Relaxed surfaces of Ag2Ga2SeS3 (C2)

Miller indices refer to the conventional cell with roughly a = 12.2 Å, b = 5.8 Å, c = 5.9 Å, beta = 118.1°. A slab's termination, or an adsorbate's site, needn't be the most stable one. Unless it was free, the lattice is the bulk crystal's, which may come from another functional.

A (001) slab (6 Ag, 6 Ga, 9 S and 3 Se atoms), relaxed in r2SCAN+rVV10 with the first 10 atoms held:
24
Lattice="5.7393 0 0 2.8696 5.9664 0 0 0 29.001" pbc="T T F"
Ag 5.739 4.803 11.527
S 1.332 0.675 12.337
Ga 2.78 2.382 12.8
S 7.315 4.223 13.418
Ga 5.649 0.097 14.036
S 4.201 1.804 14.498
Ag 5.739 3.642 15.309
Se 4.101 5.63 15.986
Ag 2.869 1.651 16.664
S 7.071 3.49 17.474
S 4.29 3.894 7.283
S 1.557 1.558 8.06
Ga 5.338 5.512 8.307
Ga 2.806 3.285 8.852
S 7.202 5.108 9.455
Ag 5.927 1.051 10.096
Se 4.077 2.829 10.851
Ga 2.772 5.192 17.923
S 4.468 1.092 18.541
Ga 5.737 2.885 19.263
S 4.329 4.722 19.555
Ag 2.551 1.001 20.105
Ag 2.695 3.731 20.939
Se 6.491 2.331 21.439

A (101) slab (12 Ag, 12 Ga, 18 S and 6 Se atoms), relaxed in r2SCAN+rVV10:
48
Lattice="5.7393 0 0 0 15.617 0 0 0 24.5065" pbc="T T F"
S 1.374 10.256 6.894
Se 1 14.505 7.03
S 1.724 6.583 7.102
S 1.374 2.957 7.582
Ag 2.359 12.398 7.711
Ga 2.413 8.626 7.81
Ag 2.559 0.651 7.956
Ga 2.523 4.763 8.106
Ag 0.226 6.763 9.139
Ag 0.221 10.872 9.054
Ga 0.021 14.561 9.135
S 4.405 4.743 9.266
Se 4.194 8.756 9.347
S 4.5 0.897 9.421
Ga 5.7 2.796 9.368
S 4.265 12.778 9.35
Ga 2.853 12.817 11.139
S 1.335 14.514 11.062
S 1.628 10.861 11.23
Ag 2.916 5.11 11.306
Ag 2.865 0.877 11.383
Se 1.282 3.05 11.353
S 1.436 7.182 11.365
Ga 2.88 8.971 11.358
Ga 0.01 7.136 13.149
S 4.306 8.925 13.141
Ag 5.735 15.23 13.123
Ag 0.047 10.996 13.2
Se 4.152 13.057 13.153
S 4.498 5.246 13.276
S 4.204 1.593 13.445
Ga 5.722 3.29 13.367
Ga 2.83 13.311 15.139
S 1.631 15.21 15.085
S 1.395 3.329 15.156
Se 1.324 7.351 15.16
S 1.535 11.364 15.24
Ga 2.89 1.546 15.372
Ag 3.096 9.344 15.367
Ag 3.091 5.234 15.452
Ga 5.392 11.344 16.401
Ag 5.429 15.455 16.55
Ga 5.283 7.481 16.697
Ag 5.228 3.708 16.795
S 4.243 13.149 16.924
S 4.594 9.524 17.404
Se 3.87 1.601 17.476
S 4.244 5.851 17.613

A (110) slab (6 Ag, 6 Ga, 9 S and 3 Se atoms), relaxed in r2SCAN+rVV10 with the first 8 atoms held:
24
Lattice="5.8579 0 0 -2.8672 5.9676 0 0 0 28.7423" pbc="T T F"
Ag 1.673 5.173 12.232
S -0.153 3.503 12.836
Ag 1.441 1.691 13.595
S 3.052 5.658 14.296
Ga -1.379 3.924 14.718
S 3.267 2.08 15.328
Ga 4.493 0.267 15.985
Se 0.124 4.443 16.51
S 2.434 0.142 7.599
Ag 4.296 1.505 8.039
Ag 1.27 4.746 8.849
S 0.166 2.497 9.308
Ga 1.569 0.653 9.59
S 3.281 4.823 10.297
Ga -1.363 2.996 10.96
Se 2.977 1.222 11.482
Ag 1.704 2.423 17.318
S -0.175 0.779 17.861
Ag -1.284 5.122 18.665
S 3.189 3.028 19.271
Ga 4.5 1.157 19.794
Ga 1.295 3.386 20.379
S 0.361 5.399 20.552
Se 0.208 1.684 21.491

A (11-1) slab (6 Ag, 6 Ga, 9 S and 3 Se atoms), relaxed in r2SCAN+rVV10 with the first 8 atoms held:
24
Lattice="6.6206 0 0 -1.5962 6.4814 0 0 0 24.8923" pbc="T T F"
Se 4.265 5.407 11.299
Ga 4.083 3.02 11.396
Ag 0.145 6.319 11.373
S 1.902 2.356 11.545
S 5.22 2.303 13.249
Ga 0.765 3.014 13.414
S 0.86 5.294 13.593
Ag 3.184 6.295 13.565
Se 1.686 2.162 6.718
S 4.361 5.705 7.447
Ga 1.327 0.208 7.847
Ag 3.715 3.27 7.81
Ag 0.976 2.819 9.157
S 1.104 5.496 9.177
Ga 3.242 6.325 9.317
S 5.083 2.111 9.558
Se 1.788 2.044 15.336
Ga -0.102 6.146 15.494
S 4.369 5.351 15.637
Ag 4.392 2.689 15.669
Ga 4.617 0.057 16.991
Ag 0.289 3.152 17.173
S 1.016 5.569 17.387
S 4.957 1.93 18.014

A (20-1) slab (6 Ag, 6 Ga, 9 S and 3 Se atoms), relaxed in r2SCAN+rVV10 with the first 8 atoms held:
24
Lattice="5.7393 0 0 2.8696 6.0268 0 0 0 28.6548" pbc="T T F"
Ag 5.739 3.369 12.286
S 1.576 1.453 12.78
Ag 2.869 5.565 13.274
S 4.201 3.639 14.277
Ga 2.78 1.889 14.672
Se 4.101 0 15.323
Ga 5.649 4.137 15.974
S 1.332 2.388 16.369
S 7.687 4.307 7.427
Ag 5.785 5.598 7.912
Ag 6.045 2.821 8.549
S 1.247 0.569 9.246
Ga 2.695 4.765 9.485
Se 4.075 2.915 10.237
Ga 2.792 0.997 10.903
S 7.082 5.282 11.284
Ag 5.725 0.442 17.402
S 4.478 4.584 17.869
Ag 2.64 2.922 18.459
S 4.075 0.903 19.254
Ga 5.65 5.051 19.796
Ga 5.975 1.224 20.366
Se 7.019 3.3 20.676
S 4.124 5.588 21.35

A (210) slab (12 Ag, 12 Ga, 18 S and 6 Se atoms), relaxed in r2SCAN+rVV10 with the first 16 atoms held:
48
Lattice="5.8579 0 0 0.1235 15.5328 0 0 0 24.2987" pbc="T T F"
Ag 1.673 6.096 11.122
Se 0.124 8.261 11.067
Ga 1.626 10.125 11.15
S 0.4 12.054 11.116
Ga 1.612 13.996 11.136
S 5.705 4.32 11.152
S 0.062 0.24 11.299
Ag 1.441 2.36 11.284
S 3.267 2.167 13.05
Se 3.114 13.907 13
Ga 4.493 0.238 13.083
Ga 4.479 4.109 13.069
S 2.838 9.966 13.085
Ag 4.664 11.742 13.056
S 3.052 5.886 13.232
Ag 4.432 8.006 13.217
Se 5.949 12.547 6.694
S 0.271 0.734 7.081
S 5.558 8.461 7.139
S 0.05 4.403 7.447
Ga 1.181 14.242 7.718
Ag 1.131 10.402 7.775
Ag 1.205 6.708 7.898
Ga 1.16 2.574 7.964
Ag 4.767 12.104 8.988
Ag 4.621 0.276 9.092
Ga 4.547 8.393 9.087
Se 3.123 2.517 9.195
Ga 4.49 4.556 9.222
S 3.266 6.43 9.2
S 2.844 14.103 9.216
S 3.077 10.181 9.369
S 0.428 7.817 14.948
S 5.725 0.132 15.011
Se 0.119 4.009 14.955
Ga 1.615 9.717 15.003
Ga 1.703 5.863 15.134
S 0.308 11.66 15.102
Ag 1.89 2.012 15.213
Ag 1.716 13.808 15.279
Ag 4.297 7.456 16.296
Ga 4.283 11.668 16.255
Ga 4.046 0.004 16.482
Ag 3.898 3.734 16.606
Se 3.062 9.812 16.918
S 2.69 5.831 17.098
S 3.426 13.515 17.152
S 2.978 1.59 17.438

A (30-1) slab (12 Ag, 12 Ga, 18 S and 6 Se atoms), relaxed in r2SCAN+rVV10:
48
Lattice="5.7393 0 0 0 15.8013 0 0 0 24.4606" pbc="T T F"
S 1.28 10.662 6.909
Se 1.032 14.382 7.035
S 1.721 6.491 7.193
S 1.333 2.27 7.623
Ag 0.409 8.514 7.794
Ag 0.336 4.63 7.863
Ga 0.278 12.287 7.881
Ga 0.176 0.468 8.148
Ag 2.668 10.178 8.948
S 3.996 0.427 9.241
Ga 2.674 6.412 9.167
Ag 2.58 14.058 9.161
Ga 2.749 2.407 9.406
Se 4.04 4.378 9.411
S 4.195 8.165 9.399
S 4.354 12.218 9.381
Ag 5.666 0.221 11.12
S 1.377 6.389 11.097
Ga 5.593 8.085 11.193
Se 1.193 10.103 11.231
S 1.516 2.162 11.317
Ga 5.549 12.042 11.34
S 1.251 13.839 11.344
Ag 0.07 4.267 11.415
Ag 2.94 5.828 13.046
S 4.386 7.933 13.143
S 4.121 12.057 13.116
Ga 2.679 13.855 13.12
Se 4.063 15.793 13.229
Ga 2.724 2.01 13.268
Ag 2.797 9.874 13.341
S 4.247 3.706 13.363
Se 1.17 5.718 15.049
S 1.325 1.93 15.062
Ga 5.618 7.688 15.055
S 1.485 13.678 15.08
S 1.126 9.669 15.22
Ga 5.543 3.683 15.294
Ag 5.45 11.838 15.3
Ag 5.538 15.718 15.512
Ga 3.045 9.627 16.313
Ag 3.205 5.465 16.598
Ga 3.148 13.61 16.58
Ag 3.279 1.582 16.667
S 4.202 7.826 16.837
S 4.591 3.604 17.267
Se 3.902 11.514 17.425
S 4.15 15.235 17.551

A (11-1) slab (6 Ag, 6 Ga, 9 S and 3 Se atoms), relaxed in r2SCAN+rVV10 with the first 8 atoms held:
24
Lattice="6.6206 0 0 -1.5962 6.4814 0 0 0 24.9952" pbc="T T F"
S 1.136 5.63 11.299
Ga 3.302 6.342 11.465
S 4.993 2.14 11.644
Ag 0.696 3.141 11.616
Se 4.265 5.407 13.45
Ga 4.083 3.02 13.546
Ag 0.145 6.319 13.523
S 1.902 2.356 13.696
S 5.264 2.482 6.91
S 0.853 5.507 7.535
Ag 4.665 0.306 7.887
Ga 0.371 3.331 7.89
Ag 4.485 3.052 9.24
Se 1.883 2.284 9.377
Ga -0.003 6.377 9.445
S 4.463 5.622 9.636
S 5.265 2.249 15.346
Ga 0.781 3.066 15.572
S 1.004 5.358 15.723
Ag 3.489 6.182 15.945
Ag 3.926 3.368 17.123
Ga -0.459 6.351 17.116
Se 1.619 2.147 17.615
S 4.464 5.517 18.16

A (110) slab (6 Ag, 6 Ga, 9 S and 3 Se atoms), relaxed in r2SCAN+rVV10 with the first 10 atoms held:
24
Lattice="5.8579 0 0 -2.8672 5.9676 0 0 0 28.7957" pbc="T T F"
Ag 1.441 4.451 11.531
S 0.062 2.45 12.232
Ga 1.488 0.716 12.654
S 3.267 4.84 13.264
Ga -1.365 3.026 13.921
Se 2.991 1.236 14.446
Ag 1.673 5.173 15.2
S -0.153 3.503 15.804
Ag 1.441 1.691 16.564
S 3.052 5.658 17.264
S 0.116 5.23 7.269
S 0.199 1.557 8.082
Ga 1.133 3.568 8.257
Ga -1.365 5.828 8.84
Se 3.094 3.912 9.481
Ag 4.627 1.788 10.147
S 2.684 0.277 10.778
Ga -1.371 3.945 17.681
S 3.306 2.073 18.277
Ga 4.587 0.32 19.045
Se 0.259 4.366 19.416
Ag 1.383 2.008 19.81
Ag -1.546 5.336 20.772
S 5.389 0.864 21.057

A (100) slab (6 Ag, 6 Ga, 9 S and 3 Se atoms), relaxed in r2SCAN+rVV10:
24
Lattice="5.7393 0 0 0 5.8579 0 0 0 30.0485" pbc="T T F"
S 1.097 5.283 6.981
Ag 0.795 1.416 8.28
Ga 2.276 4.867 8.695
Se 4.078 0.262 9.624
S 1.505 3.084 9.897
Ga 2.823 1.653 11.135
Ag 5.519 4.559 11.163
S 1.347 0.381 12.355
S 4.221 2.845 12.477
Ag 2.902 4.72 13.62
Ga 5.714 1.62 13.703
S 4.52 0.185 15.024
Se 1.298 3.114 15.024
Ga 5.714 4.608 16.345
Ag 2.902 1.509 16.428
S 4.221 3.383 17.572
S 1.347 5.847 17.694
Ag 5.519 1.67 18.886
Ga 2.823 4.576 18.914
S 1.505 3.145 20.151
Se 4.078 0.109 20.425
Ga 2.276 1.361 21.354
Ag 0.795 4.813 21.768
S 1.097 0.946 23.068

A (001) slab (8 Ag, 8 Ga, 12 S and 4 Se atoms), relaxed in r2SCAN+rVV10 with the first 11 atoms held:
32
Lattice="5.7393 0 0 2.8696 5.9664 0 0 0 34.1382" pbc="T T F"
Ga 5.649 0.097 14.036
S 4.201 1.804 14.498
Ag 5.739 3.642 15.309
Se 4.101 5.63 15.986
Ag 2.869 1.651 16.664
S 7.071 3.49 17.474
Ga 2.78 5.197 17.937
S 4.445 1.071 18.555
Ga 5.649 2.912 19.173
S 4.201 4.619 19.635
Ag 2.869 0.491 20.446
S 4.295 3.876 7.279
S 1.544 1.548 8.06
Ga 5.335 5.505 8.296
Ga 2.804 3.271 8.842
S 7.22 5.119 9.417
Ag 5.947 1.045 10.125
Se 4.068 2.814 10.847
Ag 5.747 4.777 11.451
S 1.355 0.666 12.349
Ga 2.78 2.391 12.812
S 7.302 4.23 13.409
Se 1.228 2.476 21.115
Ag 2.892 4.444 21.806
S 4.203 0.296 22.625
Ga 5.645 2.006 23.052
S 4.467 3.866 23.69
Ga 5.735 5.661 24.411
S 1.461 1.537 24.687
Ag 2.549 3.783 25.258
Ag 5.559 0.557 26.072
Se 6.492 5.117 26.588

A (11-1) slab (10 Ag, 10 Ga, 15 S and 5 Se atoms), relaxed in r2SCAN+rVV10 with the first 16 atoms held:
40
Lattice="6.6206 0 0 -1.5962 6.4814 0 0 0 33.0912" pbc="T T F"
S 5.22 2.303 13.249
Ga 0.765 3.014 13.414
S 0.86 5.294 13.593
Ag 3.184 6.295 13.565
Se 1.728 2.079 15.399
Ag 4.229 2.991 15.473
Ga -0.05 6.174 15.495
S 4.39 5.509 15.645
S 1.087 5.456 17.348
Ga 3.253 6.168 17.514
S 4.944 1.966 17.692
Ag 0.647 2.967 17.664
Se 4.216 5.233 19.498
Ga 4.034 2.846 19.595
Ag 0.096 6.145 19.572
S 1.853 2.182 19.744
Se 1.679 2.171 6.695
S 4.338 5.716 7.45
Ga 1.298 0.234 7.847
Ag 3.703 3.267 7.811
Ag 0.936 2.887 9.105
S 1.066 5.536 9.201
Ga 3.218 6.335 9.319
S 5.076 2.12 9.558
Se 4.235 5.412 11.304
Ga 4.09 3.029 11.407
Ag 0.102 6.364 11.418
S 1.885 2.402 11.496
S 5.157 2.175 21.491
Ga 0.718 2.86 21.593
S 0.82 5.133 21.791
Ag 3.156 6.151 21.763
Se 1.733 1.888 23.529
Ga -0.142 5.99 23.692
S 4.323 5.206 23.839
Ag 4.312 2.559 23.923
Ga 2.976 6.384 25.205
Ag 0.244 2.988 25.37
S 0.971 5.411 25.585
S 4.925 1.768 26.24

A (11-1) slab (10 Ag, 10 Ga, 15 S and 5 Se atoms), relaxed in r2SCAN+rVV10 with the first 16 atoms held:
40
Lattice="6.6206 0 0 -1.5962 6.4814 0 0 0 33.194" pbc="T T F"
Se 4.265 5.407 13.45
Ga 4.083 3.02 13.546
Ag 0.145 6.319 13.523
S 1.902 2.356 13.696
S 5.22 2.303 15.399
Ga 0.765 3.014 15.565
S 0.86 5.294 15.743
Ag 3.184 6.295 15.715
Se 1.728 2.079 17.549
Ag 4.229 2.991 17.623
Ga -0.05 6.174 17.646
S 4.39 5.509 17.795
S 1.087 5.456 19.498
Ga 3.253 6.168 19.664
S 4.944 1.966 19.843
Ag 0.647 2.967 19.815
S 5.255 2.476 6.888
S 0.844 5.507 7.543
Ag 4.666 0.309 7.89
Ga 0.352 3.333 7.883
Ag 4.449 3.065 9.199
Se 1.859 2.284 9.376
Ga -0.014 6.375 9.452
S 4.449 5.621 9.637
S 1.123 5.636 11.312
Ga 3.289 6.334 11.475
S 4.966 2.144 11.611
Ag 0.679 3.134 11.62
Ga 4.025 2.838 21.731
Se 4.162 5.238 21.695
Ag 0.03 6.159 21.676
S 1.84 2.2 21.912
S 5.203 2.085 23.545
Ga 0.713 2.919 23.781
S 0.916 5.216 23.906
Ag 3.387 6.044 24.203
Ag 3.867 3.209 25.318
Ga -0.532 6.2 25.321
Se 1.55 1.997 25.822
S 4.408 5.347 26.379

A (110) slab (8 Ag, 8 Ga, 12 S and 4 Se atoms), relaxed in r2SCAN+rVV10 with the first 12 atoms held:
32
Lattice="5.8579 0 0 -2.8672 5.9676 0 0 0 33.7745" pbc="T T F"
Ag 1.441 1.691 13.595
S 3.052 5.658 14.296
Ga -1.379 3.924 14.718
S 3.267 2.08 15.328
Ga 4.493 0.267 15.985
Se 0.124 4.443 16.51
Ag 1.673 2.413 17.264
S -0.153 0.743 17.868
Ag -1.426 4.899 18.627
S 3.052 2.898 19.328
Ga 4.479 1.164 19.75
S 0.4 5.288 20.36
S 2.463 0.146 7.599
Ag 4.327 1.503 8.047
Ag 1.29 4.744 8.849
S 0.193 2.491 9.321
Ga 1.6 0.65 9.593
S 3.315 4.81 10.279
Ga -1.336 2.989 10.975
Se 2.996 1.22 11.492
Ag 1.712 5.172 12.193
S -0.138 3.516 12.849
Ga 1.631 3.477 21.008
Se 0.145 1.678 21.538
Ag -1.149 5.624 22.364
S 2.826 3.978 22.886
Ag 4.591 2.364 23.686
S 3.213 0.264 24.305
Ga 1.652 4.356 24.825
Ga 1.312 0.62 25.403
S 0.378 2.631 25.579
Se 3.223 4.881 26.518

A (20-1) slab (8 Ag, 8 Ga, 12 S and 4 Se atoms), relaxed in r2SCAN+rVV10 with the first 11 atoms held:
32
Lattice="5.7393 0 0 2.8696 6.0268 0 0 0 33.7405" pbc="T T F"
S 4.201 3.639 14.277
Ga 2.78 1.889 14.672
Se 4.101 0 15.323
Ga 5.649 4.137 15.974
S 1.332 2.388 16.369
Ag 5.739 0.462 17.371
S 4.445 4.573 17.866
Ag 2.869 2.658 18.36
S 4.201 0.732 19.363
Ga 5.649 5.009 19.758
Se 6.971 3.12 20.409
S 7.667 4.309 7.425
Ag 5.759 5.582 7.923
Ag 6.047 2.795 8.531
S 1.226 0.547 9.264
Ga 2.667 4.749 9.492
Se 4.051 2.88 10.195
Ga 2.779 0.973 10.915
S 7.067 5.257 11.302
Ag 5.667 3.339 12.243
S 1.572 1.471 12.784
Ag 2.879 5.573 13.274
Ga 5.643 1.231 21.054
S 4.188 5.507 21.455
Ag 2.844 3.562 22.496
S 4.475 1.683 22.951
Ag 2.636 0.025 23.536
S 6.935 4.03 24.346
Ga 5.645 2.147 24.881
Ga 3.101 4.348 25.448
Se 1.276 0.397 25.756
S 4.116 2.682 26.433
